Relaxed structures: TiBr3

Hydrostatic pressure was applied to TiBr3. The atoms and the lattice relaxed at each pressure.

TiBr3 (P63/mcm), spin-polarized, relaxed in r2SCAN+D3(BJ):
{"group": "P6_3/mcm", "cell": {"a": 6.608, "c": 5.902}, "sites": [["Br", "6g", 0, 0.3159, 0.25], ["Ti", "2b", 0, 0, 0]]}

TiBr3 (P63/mcm), spin-polarized, relaxed in rVV10:
{"group": "P6_3/mcm", "cell": {"a": 6.574, "c": 5.97}, "sites": [["Br", "6g", 0, 0.3217, 0.25], ["Ti", "2b", 0, 0, 0]]}

TiBr3 (P63/mcm), at 1 GPa, spin-polarized, relaxed in r2SCAN+D3(BJ):
{"group": "P6_3/mcm", "cell": {"a": 6.451, "c": 5.86}, "sites": [["Br", "6g", 0, 0.3231, 0.25], ["Ti", "2b", 0, 0, 0]]}

TiBr3 (P63/mcm), at 1 GPa, spin-polarized, relaxed in rVV10:
{"group": "P6_3/mcm", "cell": {"a": 6.446, "c": 5.922}, "sites": [["Br", "6g", 0, 0.3278, 0.25], ["Ti", "2b", 0, 0, 0]]}

TiBr3 (P63/mcm), at 2 GPa, spin-polarized, relaxed in r2SCAN+D3(BJ):
{"group": "P6_3/mcm", "cell": {"a": 6.349, "c": 5.823}, "sites": [["Br", "6g", 0, 0.3279, 0.25], ["Ti", "2b", 0, 0, 0]]}

TiBr3 (P63/mcm), at 2 GPa, spin-polarized, relaxed in rVV10:
{"group": "P6_3/mcm", "cell": {"a": 6.356, "c": 5.881}, "sites": [["Br", "6g", 0, 0.332, 0.25], ["Ti", "2b", 0, 0, 0]]}

TiBr3 (P63/mcm), at 3 GPa, spin-polarized, relaxed in r2SCAN+D3(BJ):
{"group": "P6_3/mcm", "cell": {"a": 6.272, "c": 5.79}, "sites": [["Br", "6g", 0, 0.3315, 0.25], ["Ti", "2b", 0, 0, 0]]}

TiBr3 (P63/mcm), at 3 GPa, spin-polarized, relaxed in rVV10:
{"group": "P6_3/mcm", "cell": {"a": 6.286, "c": 5.845}, "sites": [["Br", "6g", 0, 0.3353, 0.25], ["Ti", "2b", 0, 0, 0]]}
